Relaxed structures: P63/mmc Mg(0001) on Pnnm PtGe2(110)

14 cells of Mg(0001) on 5 of PtGe2(110), with [5-4-10] along [1-10]; the film is strained by +2.1% and +1.9% in the plane and −0.9% along its normal. The learned potential PET-MAD placed the film on the substrate, for up to three pairs of terminations. DFT then relaxed up to 6 Å on each side of the interface, with the rest of the substrate held and the rest of the film rigid, and the same atoms of each slab alone.

The interface (Ge60Mg70Pt30), relaxed in r2SCAN+rVV10:
160
Lattice="0 8.4735 0 -14.6926 0 0 0 0 38.4" pbc="T T F"
Ge -14.691 5.331 7.519
Ge -11.752 5.331 7.519
Ge -8.814 5.331 7.519
Ge -5.875 5.331 7.519
Ge -2.937 5.331 7.519
Ge -13.222 1.192 8.259
Ge -10.284 1.192 8.259
Ge -7.345 1.192 8.259
Ge -4.406 1.192 8.259
Ge -1.468 1.192 8.259
Pt -13.222 3.556 8.939
Pt -10.283 3.556 8.939
Pt -7.345 3.556 8.939
Pt -4.406 3.556 8.939
Pt -1.468 3.556 8.939
Pt -11.755 7.73 8.94
Pt -8.817 7.73 8.94
Pt -5.878 7.73 8.94
Pt -2.939 7.73 8.94
Pt -0.001 7.73 8.94
Ge -13.224 5.91 9.891
Ge -10.286 5.91 9.891
Ge -7.347 5.91 9.891
Ge -4.409 5.91 9.891
Ge -1.47 5.91 9.891
Ge -11.754 2.859 10.861
Ge -8.815 2.859 10.861
Ge -5.877 2.859 10.861
Ge -2.938 2.859 10.861
Ge 0 2.859 10.861
Ge -11.753 0.401 11.186
Ge -8.814 0.401 11.186
Ge -5.876 0.401 11.186
Ge -2.937 0.401 11.186
Ge 0.001 0.401 11.186
Ge -13.223 5.796 12.358
Ge -10.285 5.796 12.358
Ge -7.346 5.796 12.358
Ge -4.407 5.796 12.358
Ge -1.469 5.796 12.358
Pt -11.754 3.914 13.144
Pt -8.816 3.914 13.144
Pt -5.877 3.914 13.144
Pt -2.938 3.914 13.144
Pt 0 3.914 13.144
Pt -13.223 8.151 13.144
Pt -10.285 8.151 13.144
Pt -7.346 8.151 13.144
Pt -4.408 8.151 13.144
Pt -1.469 8.151 13.144
Ge -13.222 2.029 13.914
Ge -10.285 2.027 13.911
Ge -7.345 2.025 13.891
Ge -4.407 2.03 13.896
Ge -1.468 2.029 13.888
Ge -11.745 7.429 15.105
Ge -8.81 7.448 15.118
Ge -2.948 7.427 15.111
Ge -0.001 7.413 15.095
Ge -5.876 7.451 15.134
Ge -8.847 4.969 15.443
Ge -14.67 4.944 15.454
Ge -11.775 4.955 15.451
Ge -5.853 4.965 15.472
Ge -2.92 4.953 15.472
Ge -7.326 1.884 16.326
Ge -4.396 1.89 16.337
Ge -1.481 1.855 16.327
Ge -13.235 1.847 16.364
Ge -10.275 1.866 16.354
Pt -11.732 0.099 17.346
Pt -2.975 0.088 17.338
Pt -0.054 0.063 17.328
Pt -7.394 4.21 17.319
Pt -8.761 0.14 17.357
Pt -5.852 0.145 17.375
Pt -13.194 4.19 17.406
Pt -10.315 4.187 17.37
Pt -4.388 4.204 17.397
Pt -1.413 4.195 17.369
Ge -13.245 6.642 18.206
Ge -10.283 6.619 18.226
Ge -7.385 6.593 18.293
Ge -1.51 6.592 18.284
Ge -4.455 6.6 18.38
Ge -0.055 2.353 18.72
Ge -8.824 2.527 18.727
Ge -2.914 2.501 18.689
Ge -5.915 2.589 18.685
Ge -11.81 2.408 18.767
Mg -8.242 0.213 20.215
Mg -4.937 0.668 20.249
Mg -0.993 4.531 20.245
Mg -12.352 5.013 20.203
Mg -11.478 8.209 20.259
Mg -4.183 4.035 20.515
Mg -14.539 7.567 20.494
Mg -9.2 5.681 20.569
Mg -2.895 6.924 20.721
Mg -6.12 6.341 20.754
Mg -1.857 1.449 20.856
Mg -7.21 3.312 20.894
Mg -13.437 2.147 21.015
Mg -10.286 2.73 20.988
Mg -14.173 5.618 23.027
Mg -9.972 0.745 23.144
Mg -6.842 1.354 23.134
Mg -2.619 5.041 23.131
Mg -11.04 6.263 23.082
Mg -13.094 0.166 23.177
Mg -3.751 2.061 23.173
Mg -5.742 4.512 23.241
Mg -7.888 6.903 23.2
Mg -4.686 7.539 23.199
Mg -1.525 8.091 23.226
Mg -0.568 2.696 23.311
Mg -12.052 3.322 23.335
Mg -8.894 3.931 23.311
Mg -8.223 0.235 25.76
Mg -5.074 0.84 25.76
Mg -1.926 1.446 25.76
Mg -13.47 2.051 25.76
Mg -10.322 2.656 25.76
Mg -7.173 3.261 25.76
Mg -4.025 3.866 25.76
Mg -0.877 4.472 25.76
Mg -12.421 5.077 25.76
Mg -9.272 5.682 25.76
Mg -6.124 6.287 25.76
Mg -2.976 6.893 25.76
Mg -14.52 7.498 25.76
Mg -11.371 8.103 25.76
Mg -13.12 0.23 28.352
Mg -9.971 0.835 28.352
Mg -6.823 1.44 28.352
Mg -3.674 2.045 28.352
Mg -0.526 2.651 28.352
Mg -12.07 3.256 28.352
Mg -8.922 3.861 28.352
Mg -5.773 4.466 28.352
Mg -2.625 5.072 28.352
Mg -14.169 5.677 28.352
Mg -11.021 6.282 28.352
Mg -7.872 6.887 28.352
Mg -4.724 7.493 28.352
Mg -1.575 8.098 28.352
Mg -8.222 0.234 30.944
Mg -5.073 0.839 30.944
Mg -1.925 1.444 30.944
Mg -13.469 2.049 30.944
Mg -10.321 2.655 30.944
Mg -7.172 3.26 30.944
Mg -4.024 3.865 30.944
Mg -0.875 4.47 30.944
Mg -12.42 5.076 30.944
Mg -9.271 5.681 30.944
Mg -6.123 6.286 30.944
Mg -2.974 6.891 30.944
Mg -14.519 7.497 30.944
Mg -11.37 8.102 30.944

The strained slab of P63/mmc Mg(0001) alone (Mg70), relaxed in r2SCAN+rVV10:
70
Lattice="0 8.4735 0 -14.6926 0 0 0 0 24" pbc="T T F"
Mg -8.203 0.219 6.804
Mg -5.054 0.824 6.804
Mg -1.906 1.429 6.804
Mg -13.45 2.034 6.805
Mg -10.302 2.639 6.805
Mg -7.153 3.245 6.804
Mg -4.005 3.85 6.804
Mg -0.857 4.455 6.804
Mg -12.401 5.06 6.804
Mg -9.252 5.666 6.804
Mg -6.104 6.271 6.804
Mg -2.955 6.876 6.804
Mg -14.499 7.481 6.804
Mg -11.351 8.087 6.804
Mg -13.107 0.22 9.432
Mg -9.959 0.826 9.433
Mg -6.81 1.431 9.432
Mg -3.662 2.037 9.432
Mg -0.513 2.642 9.432
Mg -12.057 3.247 9.432
Mg -8.909 3.852 9.432
Mg -5.76 4.457 9.432
Mg -2.612 5.063 9.432
Mg -14.156 5.668 9.432
Mg -11.008 6.273 9.433
Mg -7.859 6.878 9.432
Mg -4.711 7.484 9.432
Mg -1.562 8.089 9.432
Mg -8.206 0.218 11.988
Mg -5.057 0.823 11.988
Mg -1.909 1.428 11.988
Mg -13.453 2.033 11.988
Mg -10.305 2.639 11.988
Mg -7.156 3.244 11.988
Mg -4.008 3.849 11.988
Mg -0.859 4.454 11.988
Mg -12.404 5.06 11.988
Mg -9.255 5.665 11.988
Mg -6.107 6.27 11.988
Mg -2.958 6.875 11.988
Mg -14.503 7.481 11.988
Mg -11.354 8.086 11.988
Mg -13.102 0.212 14.579
Mg -9.954 0.818 14.579
Mg -6.805 1.423 14.579
Mg -3.657 2.028 14.579
Mg -0.509 2.633 14.579
Mg -12.053 3.239 14.579
Mg -8.904 3.844 14.579
Mg -5.756 4.449 14.579
Mg -2.607 5.054 14.579
Mg -14.152 5.66 14.579
Mg -11.003 6.265 14.579
Mg -7.855 6.87 14.579
Mg -4.707 7.475 14.579
Mg -1.558 8.081 14.579
Mg -8.204 0.216 17.172
Mg -5.056 0.822 17.172
Mg -1.908 1.427 17.172
Mg -13.452 2.032 17.172
Mg -10.303 2.637 17.172
Mg -7.155 3.243 17.172
Mg -4.007 3.848 17.172
Mg -0.858 4.453 17.172
Mg -12.402 5.058 17.172
Mg -9.254 5.664 17.172
Mg -6.106 6.269 17.172
Mg -2.957 6.874 17.172
Mg -14.501 7.479 17.172
Mg -11.353 8.085 17.172
